Relaxed structures: Fm-3m MgO(100) on Fdd2 Ba3P4(100)

6 cells of MgO(100) on 1 of Ba3P4(100), with [01-1] along [001]; the film is strained by +4.5% and +2.6% in the plane and −1.7% along its normal. The learned potential PET-MAD placed the film on the substrate, for up to three pairs of terminations. DFT then relaxed up to 6 Å on each side of the interface, with the rest of the substrate held and the rest of the film rigid, and the same atoms of each slab alone.

The interface (18 Ba, 54 Mg, 54 O and 24 P atoms), relaxed in r2SCAN+rVV10:
150
Lattice="6.1838 0 0 3.0919 9.1085 0 0 0 56" pbc="T T F"
P 4.902 2.938 7.399
P 5.081 4.742 8.53
Ba 2.022 3.933 8.723
Ba 5.094 7.509 9.627
Ba 4.992 1.709 10.082
P 4.453 4.696 10.807
P 1.821 1.351 10.938
P 2.807 6.134 11.314
P 3.121 0.003 12.14
Ba 0.003 0 13.246
Ba 6.239 5.976 13.153
Ba 3.145 3.077 13.323
P 6.146 9.052 14.399
P 6.314 3.161 14.68
P 4.768 7.716 15.517
P 7.691 4.498 15.798
Ba 7.783 7.631 16.874
Ba 1.599 1.478 17.029
Ba 4.641 4.554 16.951
P 7.691 4.611 18.105
P 4.768 1.393 18.386
P 6.314 5.947 19.223
P 6.146 0.056 19.504
Ba 3.145 6.032 20.58
Ba 3.095 0 20.657
Ba 6.237 3.077 20.735
P 9.238 9.052 21.811
P 3.222 3.161 22.092
P 7.86 7.716 22.929
P 4.6 4.498 23.21
Ba 4.585 7.801 24.332
Ba 1.611 4.45 24.381
Ba 4.723 1.484 24.496
P 4.69 4.535 25.469
P 1.272 1.711 26.365
P 3.452 5.94 26.632
P 2.986 0.401 26.838
Ba 6.638 6.533 27.024
Ba 3.484 3.171 28.275
Ba 3.606 8.555 29.02
P 3.541 0.274 29.055
P 6.654 7.333 29.784
O 3.616 8.978 31.931
O 3.621 2.941 32.036
Mg 2.107 1.385 32.119
Mg 5.141 1.392 32.136
O 6.714 2.894 32.076
O 3.615 5.928 32.093
Mg 5.221 7.429 32.096
Mg 8.184 7.435 32.101
Mg 2.063 4.438 32.185
Mg 5.178 4.437 32.178
O 6.714 5.853 32.232
O 6.72 9.058 32.237
O 2.055 1.399 34.185
O 5.188 1.402 34.189
Mg 3.62 2.909 34.19
Mg 6.715 2.895 34.186
O 2.089 4.403 34.214
O 5.151 4.404 34.212
Mg 6.711 5.936 34.222
Mg 3.619 5.955 34.177
O 5.149 7.467 34.181
O 8.274 7.466 34.184
Mg 3.621 8.97 34.156
Mg 6.712 8.985 34.209
O 3.621 8.98 36.248
Mg 2.068 1.39 36.251
Mg 5.174 1.391 36.252
O 3.621 2.897 36.257
O 6.713 2.908 36.259
Mg 2.08 4.418 36.257
Mg 5.161 4.418 36.257
O 3.621 5.944 36.254
O 6.712 5.946 36.256
Mg 5.158 7.464 36.25
Mg 8.267 7.464 36.25
O 6.712 8.98 36.253
O 2.075 1.389 38.314
O 5.167 1.389 38.314
Mg 3.621 2.907 38.314
Mg 6.713 2.907 38.314
O 2.075 4.425 38.314
O 5.167 4.425 38.314
Mg 3.621 5.943 38.314
Mg 6.713 5.943 38.314
O 5.167 7.461 38.314
O 8.259 7.461 38.314
Mg 3.621 8.979 38.314
Mg 6.713 8.979 38.314
Mg 2.075 1.389 40.371
Mg 5.167 1.389 40.371
O 3.621 2.907 40.371
O 6.713 2.907 40.371
Mg 2.075 4.425 40.371
Mg 5.167 4.425 40.371
O 3.621 5.943 40.371
O 6.713 5.943 40.371
Mg 5.167 7.461 40.371
Mg 8.259 7.461 40.371
O 3.621 8.979 40.371
O 6.713 8.979 40.371
O 2.075 1.389 42.429
O 5.167 1.389 42.429
Mg 3.621 2.907 42.429
Mg 6.713 2.907 42.429
O 2.075 4.425 42.429
O 5.167 4.425 42.429
Mg 3.621 5.943 42.429
Mg 6.713 5.943 42.429
O 5.167 7.461 42.429
O 8.259 7.461 42.429
Mg 3.621 8.979 42.429
Mg 6.713 8.979 42.429
Mg 2.071 1.388 44.49
Mg 5.163 1.388 44.49
O 3.619 2.906 44.476
O 6.711 2.906 44.476
Mg 2.071 4.424 44.49
Mg 5.163 4.424 44.49
O 3.619 5.942 44.476
O 6.711 5.942 44.476
Mg 5.163 7.461 44.49
Mg 8.255 7.461 44.49
O 3.619 8.978 44.476
O 6.711 8.978 44.476
O 2.072 1.388 46.533
O 5.164 1.388 46.533
O 2.072 4.424 46.533
O 5.164 4.424 46.533
O 5.164 7.46 46.533
O 8.256 7.46 46.533
Mg 3.62 2.908 46.55
Mg 6.712 2.908 46.55
Mg 3.62 5.944 46.55
Mg 6.712 5.944 46.55
Mg 3.62 8.98 46.55
Mg 6.712 8.98 46.55
Mg 2.073 1.389 48.599
Mg 5.165 1.389 48.599
O 3.62 2.906 48.624
O 6.711 2.906 48.624
Mg 2.073 4.425 48.599
Mg 5.165 4.425 48.599
O 3.62 5.942 48.624
O 6.711 5.942 48.624
Mg 5.165 7.461 48.599
Mg 8.257 7.461 48.599
O 3.62 8.979 48.624
O 6.711 8.979 48.624

The strained slab of Fm-3m MgO(100) alone (54 Mg and 54 O atoms), relaxed in r2SCAN+rVV10:
108
Lattice="6.1838 0 0 3.0919 9.1085 0 0 0 30.24" pbc="T T F"
Mg 2.086 1.397 6.902
Mg 5.178 1.397 6.902
O 3.632 2.915 6.857
O 6.724 2.915 6.857
Mg 2.087 4.433 6.902
Mg 5.179 4.434 6.902
O 3.633 5.952 6.857
O 6.724 5.952 6.857
Mg 5.178 7.47 6.902
Mg 8.27 7.47 6.902
O 3.633 8.988 6.857
O 6.724 8.988 6.857
O 2.087 1.397 8.946
O 5.179 1.397 8.946
Mg 3.632 2.916 8.938
Mg 6.724 2.915 8.938
O 2.087 4.434 8.946
O 5.179 4.434 8.946
Mg 3.632 5.952 8.938
Mg 6.724 5.951 8.938
O 5.178 7.47 8.946
O 8.271 7.47 8.946
Mg 3.632 8.988 8.938
Mg 6.724 8.988 8.938
Mg 2.087 1.397 11.004
Mg 5.178 1.397 11.004
O 3.633 2.915 11.002
O 6.724 2.915 11.002
Mg 2.086 4.434 11.004
Mg 5.178 4.434 11.004
O 3.633 5.952 11.002
O 6.725 5.952 11.002
Mg 5.178 7.47 11.004
Mg 8.27 7.47 11.004
O 3.633 8.988 11.002
O 6.724 8.988 11.002
O 2.087 1.397 13.063
O 5.179 1.397 13.063
Mg 3.633 2.915 13.063
Mg 6.725 2.915 13.063
O 2.087 4.434 13.063
O 5.179 4.434 13.063
Mg 3.633 5.952 13.063
Mg 6.725 5.952 13.063
O 5.179 7.47 13.063
O 8.271 7.47 13.063
Mg 3.633 8.988 13.063
Mg 6.725 8.988 13.063
Mg 2.087 1.397 15.12
Mg 5.179 1.397 15.12
O 3.633 2.915 15.12
O 6.725 2.915 15.12
Mg 2.087 4.434 15.12
Mg 5.179 4.434 15.12
O 3.633 5.952 15.12
O 6.725 5.952 15.12
Mg 5.179 7.47 15.12
Mg 8.271 7.47 15.12
O 3.633 8.988 15.12
O 6.725 8.988 15.12
O 2.087 1.397 17.178
O 5.179 1.397 17.178
Mg 3.633 2.915 17.178
Mg 6.725 2.915 17.178
O 2.087 4.434 17.178
O 5.179 4.434 17.178
Mg 3.633 5.952 17.178
Mg 6.725 5.952 17.178
O 5.179 7.47 17.178
O 8.271 7.47 17.178
Mg 3.633 8.988 17.178
Mg 6.725 8.988 17.178
Mg 2.083 1.397 19.239
Mg 5.175 1.397 19.239
O 3.631 2.915 19.225
O 6.723 2.915 19.225
Mg 2.083 4.433 19.239
Mg 5.175 4.433 19.239
O 3.631 5.951 19.225
O 6.723 5.951 19.225
Mg 5.175 7.469 19.239
Mg 8.266 7.469 19.239
O 3.631 8.987 19.225
O 6.723 8.987 19.225
O 2.084 1.396 21.282
O 5.176 1.396 21.282
Mg 3.632 2.917 21.299
Mg 6.724 2.917 21.299
O 2.084 4.433 21.282
O 5.176 4.433 21.282
Mg 3.632 5.953 21.299
Mg 6.724 5.953 21.299
O 5.176 7.469 21.282
O 8.268 7.469 21.282
Mg 3.632 8.989 21.299
Mg 6.724 8.989 21.299
Mg 2.085 1.397 23.348
Mg 5.177 1.397 23.348
Mg 2.085 4.434 23.348
Mg 5.177 4.434 23.348
Mg 5.177 7.47 23.348
Mg 8.269 7.47 23.348
O 3.631 2.915 23.373
O 6.723 2.915 23.373
O 3.631 5.951 23.373
O 6.723 5.951 23.373
O 3.631 8.987 23.373
O 6.723 8.987 23.373
